Relaxed structures from a DFT study of O on N's site at the threading mixed (a+c) dislocation in AlN (P63mc)

They can include metastable forms and reference structures, such as a clean host or a free molecule. Learned potentials proposed many of the starting structures, and made any amorphous part.

The defect in the dipole's cell (Al336N335O, charge -1), relaxed in r2SCAN:
672
Lattice="18.421 -18.8895 1.8583 18.7425 18.8895 -2.6399 0 0 9.9566" pbc="T T T"
N 22.897 11.658 -1.533
Al 27.487 7.228 -1.392
N 19.83 11.71 -1.41
N 16.688 11.787 -1.448
Al 25.937 9.85 -1.257
N 21.578 14.381 -1.258
N 15.306 14.628 -1.273
Al 13.481 9.987 -1.189
N 18.501 14.439 -1.209
Al 24.434 7.204 -1.073
Al 26.07 4.569 -1.038
Al 15.103 7.23 -1.017
Al 22.873 9.873 -0.991
Al 24.464 12.52 -1.006
Al 18.251 7.232 -0.891
Al 21.364 7.206 -0.91
Al 19.78 9.907 -0.886
Al 16.638 9.957 -0.946
Al 15.12 12.77 -0.915
N 20.415 17.112 -0.941
N 17.344 17.196 -0.895
Al 27.892 2.005 -0.776
Al 16.83 4.53 -0.809
Al 19.954 4.527 -0.777
Al 23.036 4.518 -0.846
Al 18.298 12.624 -0.768
Al 21.408 12.575 -0.805
Al 24.842 1.841 -0.688
Al 34.489 0.993 -0.593
Al 31.392 1.232 -0.646
Al 18.675 1.828 -0.59
Al 21.762 1.821 -0.616
Al 29.575 -0.539 -0.511
Al 20.096 15.297 -0.544
Al 16.991 15.369 -0.546
Al 26.64 -0.823 -0.429
N 31.878 4.673 -0.262
Al 18.935 18.026 -0.219
Al 28.443 -3.501 -0.062
Al 9.446 0.457 -0.07
Al 33.416 3.699 -0.056
N 7.093 4.406 -0.019
Al 6.56 0.78 0.064
Al 3.503 0.87 0.084
Al 13.176 -3.68 0.24
N 8.822 7.077 0.277
Al 30.257 -6.187 0.415
Al 5.43 3.535 0.394
N 29.005 4.614 0.362
N 10.369 9.865 0.397
N 10.376 4.267 0.468
N 27.445 7.237 0.487
N 8.725 -4.672 0.646
Al 8.623 3.434 0.597
N 11.963 7.117 0.626
N 25.901 9.874 0.627
Al 11.765 -6.376 0.72
Al 7.186 6.197 0.689
N 13.516 9.97 0.727
N 7.174 -7.281 0.805
Al 30.577 3.818 0.78
N 26.059 4.549 0.842
N 24.417 7.205 0.814
Al 29.025 6.378 0.909
N 15.122 7.209 0.896
N 22.854 9.886 0.901
N 24.421 12.557 0.882
Al 10.254 -9.026 0.992
Al 10.277 -3.879 1.012
N 13.677 4.418 0.95
N 23.046 4.505 1.048
Al 10.362 6.125 1.021
N 18.266 7.219 1.013
N 21.366 7.202 0.986
N 16.661 9.943 0.96
N 19.782 9.908 1.014
N 15.171 12.748 1.002
N 32.702 -1.533 1.081
N 27.933 1.937 1.112
N 16.851 4.506 1.099
N 19.972 4.511 1.124
Al 27.474 8.995 1.055
N 18.305 12.632 1.137
N 21.386 12.598 1.092
Al 8.745 -6.42 1.216
N 5.834 -4.578 1.182
N 31.39 1.44 1.242
N 24.866 1.816 1.212
Al 11.931 8.985 1.15
N 34.507 1.091 1.303
N 12.502 1.617 1.323
N 15.604 1.77 1.305
N 18.697 1.808 1.313
N 21.784 1.804 1.285
Al 25.985 6.336 1.319
Al 13.499 11.837 1.301
N 29.564 -0.553 1.364
Al 27.631 3.728 1.4
Al 13.554 6.271 1.398
Al 15.065 9.048 1.441
Al 24.41 8.979 1.381
N 20.095 15.335 1.354
N 17.089 15.399 1.357
N 7.805 -1.971 1.507
N 20.509 -0.903 1.514
N 23.587 -0.902 1.488
N 26.652 -0.851 1.464
Al 12.159 3.448 1.529
Al 22.928 6.303 1.546
N 4.744 -1.834 1.623
N 11.321 -1.33 1.633
N 14.348 -0.99 1.632
N 17.43 -0.912 1.559
Al 24.617 3.625 1.638
Al 16.708 6.33 1.587
Al 19.834 6.319 1.631
Al 18.214 9.027 1.582
Al 21.331 8.991 1.56
Al 22.917 11.649 1.555
Al 16.688 11.747 1.602
N 22.323 -14.391 1.719
N 19.21 -14.335 1.749
Al 7.393 -3.751 1.742
N 19.221 -3.609 1.741
N 22.302 -3.617 1.703
N 25.398 -3.602 1.736
Al 32.334 -3.303 1.731
Al 34.319 -0.738 1.699
Al 15.319 3.593 1.706
Al 21.547 3.613 1.744
Al 19.835 11.689 1.669
N 18.922 18.076 1.677
N 28.504 -3.517 1.813
Al 31.328 -0.516 1.814
N 9.419 0.488 1.792
Al 18.446 3.623 1.766
N 33.387 3.801 1.817
Al 21.588 14.356 1.828
N 16.153 -14.268 1.916
N 20.925 -11.689 1.875
N 24.068 -11.748 1.919
N 22.53 -9.027 1.917
N 20.916 -6.317 1.858
N 24.026 -6.331 1.873
N 16.163 -3.629 1.861
Al 23.367 0.914 1.919
Al 26.469 0.977 1.859
Al 29.553 1.336 1.923
Al 18.544 14.405 1.872
Al 15.517 14.506 1.894
Al 18.846 -17.973 1.988
N 17.831 -11.643 1.987
N 25.667 -9.051 2.017
N 19.418 -8.992 1.957
N 17.829 -6.305 1.958
N 27.155 -6.296 2.008
Al 4.41 -3.643 2
N 6.57 0.819 1.953
Al 14.127 0.842 2.004
N 3.524 0.901 1.982
Al 17.193 0.906 1.981
Al 20.276 0.911 1.96
N 16.336 -8.977 2.14
N 13.151 -3.756 2.106
Al 28.279 -1.676 2.132
Al 33.032 2.02 2.082
Al 20.409 17.081 2.14
Al 20.732 -15.296 2.233
N 14.772 -6.339 2.191
Al 19.006 -1.798 2.196
Al 22.086 -1.8 2.158
Al 25.176 -1.774 2.151
Al 11.178 0.527 2.176
Al 17.35 17.153 2.178
Al 17.665 -15.253 2.326
N 14.767 -11.606 2.271
N 30.295 -6.251 2.307
Al 15.941 -1.819 2.278
Al 9.491 -1.48 2.337
Al 6.356 -1.016 2.292
N 5.454 3.571 2.301
Al 22.466 -12.622 2.425
Al 17.727 -4.503 2.447
Al 20.787 -4.507 2.358
Al 23.882 -4.508 2.359
Al 12.898 -1.966 2.397
Al 3.262 -0.92 2.361
Al 19.369 -12.58 2.465
Al 20.97 -9.906 2.507
Al 24.085 -9.942 2.534
N 13.263 -8.975 2.464
Al 19.389 -7.2 2.518
Al 22.48 -7.219 2.47
Al 25.605 -7.218 2.547
Al 27.014 -4.449 2.454
N 8.639 3.439 2.489
Al 17.892 -9.879 2.627
N 11.715 -6.345 2.598
N 30.427 3.73 2.557
N 7.212 6.215 2.597
Al 16.315 -12.536 2.666
N 11.726 -11.604 2.691
Al 27.222 -9.973 2.713
Al 16.337 -7.202 2.697
Al 14.714 -4.55 2.656
Al 30.225 -4.339 2.673
Al 8.199 1.597 2.653
Al 5.119 1.743 2.669
Al 2.04 1.807 2.687
Al 28.739 -7.176 2.779
N 10.153 -3.662 2.781
N 28.956 6.36 2.79
Al 14.836 -9.856 2.896
N 10.205 -9.002 2.872
Al 31.964 4.626 2.852
N 10.415 6.121 2.943
N 27.424 8.976 2.939
Al 13.294 -7.212 3.021
Al 7.097 4.371 3.045
Al 13.295 -12.492 3.067
N 8.693 -6.366 3.094
Al 11.708 -4.557 3.112
N 11.968 8.957 3.068
N 25.929 6.306 3.206
N 13.547 11.803 3.219
Al 11.787 -9.862 3.284
N 27.527 3.661 3.267
N 13.584 6.248 3.309
Al 8.796 7.075 3.34
N 24.372 8.963 3.271
N 12.142 3.453 3.422
N 22.888 6.279 3.442
N 15.091 9.03 3.353
N 22.901 11.655 3.445
Al 10.264 -7.255 3.463
N 24.552 3.585 3.531
Al 29.091 4.614 3.474
N 16.707 6.31 3.493
N 19.814 6.298 3.532
N 18.222 9.015 3.486
N 21.315 8.984 3.457
Al 10.356 9.885 3.465
N 16.726 11.734 3.513
N 7.3 -3.666 3.606
N 32.659 -3.15 3.613
N 34.374 -0.623 3.579
N 15.299 3.568 3.613
N 21.5 3.581 3.644
Al 10.415 4.297 3.551
Al 27.486 7.229 3.585
N 19.842 11.7 3.568
N 31.36 -0.474 3.673
N 18.414 3.595 3.67
Al 11.945 7.133 3.685
Al 25.938 9.851 3.721
N 21.595 14.377 3.723
Al 8.848 -4.63 3.762
N 23.319 0.877 3.82
N 26.423 0.935 3.763
N 29.521 1.295 3.81
Al 13.486 9.967 3.783
N 15.516 14.445 3.779
N 18.547 14.426 3.778
N 18.867 -17.93 3.888
Al 7.225 -7.266 3.901
N 4.361 -3.597 3.89
N 14.101 0.805 3.899
N 17.158 0.87 3.881
N 20.233 0.877 3.861
Al 26.07 4.569 3.941
Al 24.434 7.204 3.905
N 28.267 -1.715 4.033
N 33.037 2.078 3.969
Al 13.653 4.463 4.011
Al 15.105 7.22 3.962
Al 16.655 9.926 4.034
Al 22.875 9.872 3.988
Al 24.466 12.52 3.973
N 20.426 17.106 4.043
N 20.75 -15.265 4.134
N 18.966 -1.831 4.094
N 22.05 -1.832 4.059
N 25.15 -1.807 4.054
Al 32.806 -1.44 4.134
N 11.16 0.555 4.05
Al 23.037 4.517 4.133
Al 18.257 7.222 4.089
Al 21.366 7.204 4.069
Al 19.786 9.9 4.094
Al 15.165 12.645 4.083
N 17.352 17.171 4.089
N 17.672 -15.207 4.218
N 15.9 -1.859 4.174
N 9.436 -1.377 4.238
N 6.307 -0.961 4.193
Al 27.887 2.009 4.21
Al 16.831 4.527 4.17
Al 19.956 4.524 4.202
Al 18.308 12.609 4.206
Al 21.413 12.573 4.174
N 22.477 -12.599 4.327
Al 5.856 -4.602 4.28
N 17.683 -4.532 4.34
N 20.757 -4.53 4.257
N 23.869 -4.529 4.264
N 12.881 -2.022 4.276
N 3.225 -0.871 4.26
Al 24.845 1.839 4.291
N 19.367 -12.556 4.36
N 20.962 -9.897 4.406
N 24.093 -9.937 4.441
N 19.362 -7.209 4.413
N 22.469 -7.227 4.373
N 27.022 -4.47 4.369
Al 29.616 -0.538 4.443
Al 34.541 1.056 4.408
Al 31.396 1.277 4.35
Al 12.504 1.685 4.393
Al 15.588 1.802 4.38
Al 18.677 1.826 4.389
Al 21.765 1.82 4.362
Al 20.113 15.291 4.442
N 17.87 -9.869 4.518
N 25.613 -7.23 4.458
N 14.651 -4.586 4.54
Al 26.667 -0.829 4.544
N 8.151 1.662 4.543
Al 17.05 15.342 4.475
Al 17.381 -17.015 4.616
N 16.299 -12.504 4.551
N 27.246 -9.983 4.628
N 16.293 -7.213 4.585
N 30.176 -4.416 4.609
Al 7.755 -2.045 4.607
Al 17.417 -0.888 4.637
Al 20.496 -0.886 4.592
Al 23.58 -0.883 4.566
N 5.085 1.791 4.567
N 2.009 1.854 4.585
N 28.771 -7.2 4.693
Al 4.722 -1.867 4.702
Al 11.293 -1.21 4.729
Al 14.336 -0.946 4.708
N 31.878 4.694 4.718
Al 19.248 -14.365 4.831
Al 22.345 -14.418 4.794
N 14.797 -9.856 4.781
Al 19.215 -3.592 4.82
Al 22.296 -3.6 4.779
Al 25.408 -3.578 4.808
Al 18.937 18.02 4.752
N 13.252 -12.487 4.945
N 13.236 -7.236 4.905
Al 20.914 -6.305 4.936
Al 24.022 -6.314 4.947
Al 16.165 -3.603 4.947
Al 28.599 -3.517 4.941
Al 9.448 0.457 4.907
Al 33.417 3.727 4.927
Al 16.213 -14.301 5.01
Al 24.066 -11.755 4.989
Al 20.941 -11.699 4.954
Al 19.432 -8.988 5.039
Al 22.53 -9.022 4.992
Al 17.838 -6.292 5.042
N 11.621 -4.636 4.98
Al 6.565 0.78 5.043
N 7.096 4.409 4.96
Al 17.868 -11.655 5.074
Al 25.656 -9.042 5.086
Al 27.158 -6.27 5.077
Al 3.513 0.871 5.063
N 11.738 -9.879 5.165
Al 16.365 -8.974 5.229
Al 13.177 -3.68 5.218
N 10.206 -7.283 5.343
Al 14.794 -6.319 5.285
N 28.985 4.633 5.334
N 8.826 7.083 5.257
Al 14.823 -11.623 5.363
Al 30.305 -6.139 5.359
Al 5.434 3.537 5.373
N 10.377 4.267 5.446
N 10.384 9.884 5.377
N 27.439 7.244 5.465
Al 13.307 -8.986 5.558
N 8.727 -4.672 5.623
Al 8.624 3.434 5.576
N 11.962 7.114 5.604
N 25.898 9.878 5.606
Al 11.765 -6.375 5.698
Al 7.189 6.201 5.667
N 13.51 9.951 5.705
Al 11.783 -11.627 5.79
N 7.176 -7.281 5.782
Al 30.561 3.872 5.75
N 26.058 4.549 5.822
N 24.415 7.207 5.792
Al 32.442 -3.335 5.899
N 13.677 4.417 5.929
Al 29.017 6.392 5.89
N 15.123 7.205 5.876
N 16.662 9.938 5.945
N 22.852 9.888 5.88
N 24.416 12.56 5.861
Al 10.254 -9.025 5.97
Al 10.278 -3.877 5.991
N 32.736 -1.471 6.01
N 23.046 4.506 6.026
Al 10.362 6.125 6
N 18.267 7.218 5.994
N 21.365 7.203 5.965
Al 27.47 9 6.034
N 19.779 9.911 5.994
N 15.146 12.665 5.986
N 27.936 1.936 6.097
N 16.852 4.505 6.078
N 19.973 4.511 6.103
Al 11.929 8.978 6.132
N 18.285 12.631 6.111
N 21.377 12.601 6.071
Al 8.746 -6.419 6.194
N 5.84 -4.58 6.161
N 31.415 1.396 6.249
N 24.868 1.815 6.191
N 29.593 -0.577 6.326
N 34.531 1.072 6.312
N 12.502 1.616 6.301
N 15.604 1.77 6.284
N 18.697 1.808 6.291
N 21.785 1.803 6.263
Al 25.983 6.337 6.297
Al 13.492 11.801 6.278
N 20.036 15.33 6.34
N 26.67 -0.857 6.443
Al 27.631 3.729 6.384
Al 13.554 6.269 6.377
Al 15.065 9.044 6.42
Al 24.407 8.981 6.36
N 16.922 15.377 6.362
N 17.371 -16.949 6.515
N 7.808 -1.971 6.486
N 17.431 -0.912 6.538
N 20.513 -0.903 6.493
N 23.594 -0.902 6.466
Al 12.159 3.447 6.508
Al 22.926 6.304 6.525
Al 21.328 8.994 6.539
Al 22.91 11.653 6.534
N 4.749 -1.835 6.603
N 11.321 -1.331 6.612
N 14.349 -0.99 6.611
Al 24.617 3.624 6.616
Al 16.708 6.329 6.566
Al 19.834 6.319 6.61
Al 18.213 9.027 6.563
Al 16.678 11.748 6.6
Al 19.823 11.697 6.646
N 18.875 18.064 6.649
N 22.328 -14.388 6.697
N 19.219 -14.326 6.726
Al 7.396 -3.751 6.721
N 19.225 -3.609 6.718
N 22.313 -3.616 6.681
N 25.429 -3.599 6.712
Al 34.322 -0.76 6.696
Al 15.319 3.593 6.685
Al 18.447 3.622 6.745
Al 21.547 3.613 6.723
Al 15.201 14.494 6.704
N 20.92 -6.316 6.836
N 16.164 -3.629 6.839
Al 31.35 -0.535 6.812
N 9.42 0.488 6.77
Al 26.472 0.974 6.836
N 33.391 3.797 6.796
Al 21.553 14.36 6.807
N 16.16 -14.255 6.896
N 20.929 -11.685 6.853
N 24.071 -11.745 6.897
N 19.42 -8.989 6.935
N 22.534 -9.024 6.895
N 17.831 -6.304 6.936
N 24.036 -6.328 6.852
N 28.625 -3.514 6.866
N 6.572 0.819 6.932
Al 20.277 0.91 6.938
Al 23.368 0.914 6.897
Al 29.565 1.321 6.883
Al 18.449 14.404 6.852
Al 18.864 -17.962 6.964
N 17.834 -11.639 6.966
N 25.673 -9.045 6.995
N 27.177 -6.288 6.987
Al 4.416 -3.644 6.981
Al 14.127 0.841 6.982
N 3.529 0.9 6.961
Al 17.194 0.905 6.959
Al 33.04 2.014 7.05
N 16.337 -8.974 7.118
N 13.15 -3.756 7.084
Al 22.09 -1.8 7.135
Al 25.184 -1.773 7.125
Al 28.297 -1.669 7.11
Al 20.378 17.081 7.115
Al 20.738 -15.292 7.211
N 14.768 -11.599 7.248
N 14.772 -6.338 7.169
Al 19.008 -1.797 7.173
Al 11.178 0.526 7.154
Al 17.301 17.133 7.164
Al 17.677 -15.234 7.309
N 30.367 -6.185 7.291
Al 20.792 -4.506 7.335
Al 23.897 -4.505 7.332
Al 15.942 -1.818 7.256
Al 9.491 -1.48 7.316
Al 6.358 -1.017 7.271
Al 3.266 -0.921 7.34
N 5.455 3.57 7.28
Al 19.373 -12.574 7.443
Al 22.469 -12.619 7.403
N 13.263 -8.972 7.442
Al 22.485 -7.216 7.448
Al 17.729 -4.502 7.425
Al 27.05 -4.444 7.419
Al 12.899 -1.966 7.376
Al 20.973 -9.903 7.485
Al 24.089 -9.939 7.512
Al 19.392 -7.198 7.496
Al 25.617 -7.212 7.523
N 8.641 3.439 7.469
N 30.426 3.728 7.519
Al 16.317 -12.527 7.645
Al 17.894 -9.875 7.605
N 11.714 -6.343 7.577
Al 14.714 -4.549 7.634
Al 8.2 1.597 7.631
Al 5.121 1.742 7.647
N 7.212 6.214 7.575
N 11.723 -11.598 7.67
Al 27.23 -9.962 7.688
Al 16.338 -7.199 7.675
Al 28.771 -7.143 7.737
Al 2.042 1.805 7.665
Al 30.308 -4.334 7.772
N 10.15 -3.662 7.761
Al 31.966 4.617 7.83
N 28.956 6.358 7.771
Al 14.837 -9.851 7.875
N 10.203 -8.998 7.85
N 32.074 -3.501 7.865
N 10.416 6.123 7.922
N 27.423 8.976 7.918
Al 13.296 -12.475 8.049
Al 13.293 -7.209 8
Al 7.097 4.371 8.023
N 8.69 -6.364 8.073
Al 11.706 -4.556 8.091
N 11.965 8.965 8.05
N 27.531 3.662 8.25
N 25.929 6.306 8.184
N 24.37 8.964 8.249
N 13.509 11.84 8.196
Al 11.785 -9.856 8.263
N 13.583 6.252 8.287
Al 8.795 7.074 8.317
N 15.082 9.046 8.331
Al 10.262 -7.252 8.442
N 12.142 3.454 8.4
N 22.886 6.281 8.42
N 21.31 8.988 8.436
Al 10.346 9.882 8.441
N 24.551 3.586 8.508
Al 10.416 4.298 8.53
Al 29.099 4.61 8.457
N 16.704 6.316 8.471
N 19.81 6.304 8.511
N 18.21 9.032 8.467
N 7.292 -3.665 8.587
N 34.233 -0.763 8.583
N 15.299 3.57 8.591
N 18.413 3.597 8.649
N 21.499 3.583 8.622
Al 8.842 -4.629 8.742
N 31.313 -0.566 8.688
N 26.42 0.935 8.739
Al 11.945 7.136 8.665
N 20.231 0.878 8.839
N 23.316 0.878 8.798
N 29.52 1.271 8.769
N 18.875 -17.935 8.866
Al 7.22 -7.263 8.881
N 4.339 -3.596 8.872
N 14.1 0.805 8.878
N 17.157 0.871 8.859
N 33.019 2.048 8.926
N 22.043 -1.832 9.036
N 25.135 -1.808 9.029
N 28.239 -1.723 9.018
N 11.159 0.555 9.029
Al 13.653 4.466 8.989
N 20.752 -15.266 9.113
N 18.963 -1.831 9.072
Al 32.642 -1.693 9.126
N 17.677 -15.209 9.202
N 20.749 -4.531 9.233
N 23.846 -4.533 9.235
N 15.899 -1.859 9.152
N 9.433 -1.376 9.217
N 6.298 -0.961 9.172
N 3.205 -0.873 9.239
N 19.368 -12.557 9.339
N 22.476 -12.6 9.305
N 22.463 -7.23 9.35
Al 5.843 -4.599 9.259
N 17.68 -4.532 9.318
N 26.952 -4.487 9.322
N 12.879 -2.022 9.254
N 20.961 -9.899 9.384
N 24.09 -9.94 9.418
N 19.36 -7.21 9.391
N 25.601 -7.238 9.433
Al 12.504 1.685 9.371
Al 15.588 1.803 9.358
N 16.299 -12.505 9.53
N 17.869 -9.87 9.497
N 14.65 -4.586 9.518
O 29.84 -4.563 9.495
Al 23.57 -0.882 9.545
N 8.148 1.661 9.522
N 5.078 1.789 9.546
Al 17.393 -17.018 9.601
N 27.243 -9.983 9.603
N 16.291 -7.214 9.563
Al 7.749 -2.044 9.586
Al 17.415 -0.887 9.615
Al 20.491 -0.885 9.57
N 1.994 1.848 9.564
N 28.756 -7.2 9.655
Al 4.708 -1.866 9.681
Al 11.291 -1.21 9.707
Al 14.335 -0.946 9.687
Al 19.251 -14.365 9.811
Al 22.345 -14.419 9.772
N 14.796 -9.857 9.76
Al 19.21 -3.592 9.799
Al 22.283 -3.601 9.757
Al 25.368 -3.58 9.786
N 13.252 -12.491 9.925
Al 20.941 -11.7 9.932
N 13.235 -7.237 9.883
Al 20.911 -6.305 9.914
Al 24.012 -6.316 9.924
Al 16.163 -3.603 9.925
Al 16.215 -14.303 9.989
Al 24.064 -11.757 9.967
Al 19.431 -8.989 10.017
Al 22.527 -9.023 9.97
Al 17.837 -6.292 10.02
N 11.621 -4.636 9.959
Al 17.867 -11.656 10.053
N 11.738 -9.879 10.144
Al 25.65 -9.046 10.063
Al 27.132 -6.278 10.052
Al 16.364 -8.975 10.208
Al 14.823 -11.625 10.344
N 10.205 -7.284 10.321
Al 14.793 -6.32 10.264
Al 13.307 -8.987 10.537
Al 11.784 -11.629 10.769
N 17.338 -16.986 11.493
